Relaxed crystal structures

NaNbO2F2 (P21/c), relaxed in r2SCAN:
{"group": "P2_1/c", "cell": {"a": 7.942, "b": 5.383, "c": 7.601, "beta": 101.62}, "sites": [["Na", "4e", 0.1444, 0.2239, 0.3749], ["Nb", "4e", 0.3448, 0.731, 0.179], ["O", "4e", 0.3224, 0.6483, 0.9436], ["O", "4e", 0.4549, 0.0671, 0.7904], ["F", "4e", 0.1198, 0.558, 0.1887], ["F", "4e", 0.1905, 0.027, 0.118]]}

CdNb2O6 (Pbcn), relaxed in r2SCAN:
{"group": "Pbcn", "cell": {"a": 14.841, "b": 5.888, "c": 5.135}, "sites": [["Cd", "4c", 0, 0.1935, 0.25], ["Nb", "8d", 0.165, 0.3182, 0.7651], ["O", "8d", 0.1033, 0.4106, 0.4534], ["O", "8d", 0.0861, 0.117, 0.8942], ["O", "8d", 0.2554, 0.1325, 0.5912]]}

RbNbTeO6 (Imma), relaxed in r2SCAN:
{"group": "Imma", "cell": {"a": 7.217, "b": 7.333, "c": 10.311}, "sites": [["Rb", "4e", 0, 0.25, 0.6277], ["Nb", "4a", 0, 0, 0], ["Te", "4c", 0.25, 0.25, 0.25], ["O", "4e", 0, 0.25, 0.9362], ["O", "4e", 0, 0.25, 0.3207], ["O", "16j", 0.1951, 0.0636, 0.1279]]}

HgNb2O6 (Pbcn), relaxed in r2SCAN:
{"group": "Pbcn", "cell": {"a": 15.111, "b": 5.928, "c": 5.147}, "sites": [["Hg", "4c", 0, 0.2035, 0.25], ["Nb", "8d", 0.1669, 0.3174, 0.7649], ["O", "8d", 0.1065, 0.4129, 0.4539], ["O", "8d", 0.0888, 0.1177, 0.8899], ["O", "8d", 0.2553, 0.1331, 0.5895]]}

LiNbMoO6 (P-421m), relaxed in r2SCAN:
{"group": "P-42_1m", "cell": {"a": 4.674, "c": 9.239}, "sites": [["Li", "2c", 0, 0.5, 0.4154], ["Nb", "2c", 0, 0.5, 0.0888], ["Mo", "2c", 0, 0.5, 0.7252], ["O", "4e", 0.3027, 0.8027, 0.0799], ["O", "4e", 0.3, 0.8, 0.3953], ["O", "4e", 0.2857, 0.7857, 0.7698]]}

LiNbMoO6 (P-4), relaxed in r2SCAN:
{"group": "P-4", "cell": {"a": 6.627, "c": 9.241}, "sites": [["Li", "4h", 0.2382, 0.2517, 0.0846], ["Nb", "4h", 0.2311, 0.2641, 0.4108], ["Mo", "4h", 0.244, 0.2641, 0.7746], ["O", "4h", 0.0326, 0.247, 0.2669], ["O", "4h", 0.0485, 0.2551, 0.8983], ["O", "4h", 0.0554, 0.2482, 0.5798], ["O", "4h", 0.2453, 0.5396, 0.7279], ["O", "4h", 0.2483, 0.5522, 0.4195], ["O", "4h", 0.2552, 0.5522, 0.1088]]}

TlNbO4 (P2/c), relaxed in r2SCAN:
{"group": "P2/c", "cell": {"a": 4.999, "b": 5.9, "c": 5.222, "beta": 91.77}, "sites": [["Tl", "2f", 0.5, 0.6944, 0.25], ["Nb", "2e", 0, 0.1789, 0.25], ["O", "4g", 0.2085, 0.9041, 0.4468], ["O", "4g", 0.2532, 0.3795, 0.3951]]}

TlNbO4 (C2/c), relaxed in r2SCAN:
{"group": "I2/a", "cell": {"a": 5.253, "b": 11.36, "c": 5.01, "beta": 93.43}, "sites": [["Tl", "4e", 0.25, 0.1156, 0], ["Nb", "4e", 0.25, 0.6469, 0], ["O", "8f", 0.4251, 0.5467, 0.2408], ["O", "8f", 0.0147, 0.7127, 0.2445]]}

TlNbO4 (C2/c), relaxed in r2SCAN:
{"group": "C2/c", "cell": {"a": 11.621, "b": 5.744, "c": 5.179, "beta": 117.48}, "sites": [["Tl", "4c", 0.25, 0.25, 0], ["Nb", "4e", 0, 0.2059, 0.25], ["O", "8f", 0.1008, 0.0895, 0.0496], ["O", "8f", 0.1274, 0.3929, 0.518]]}
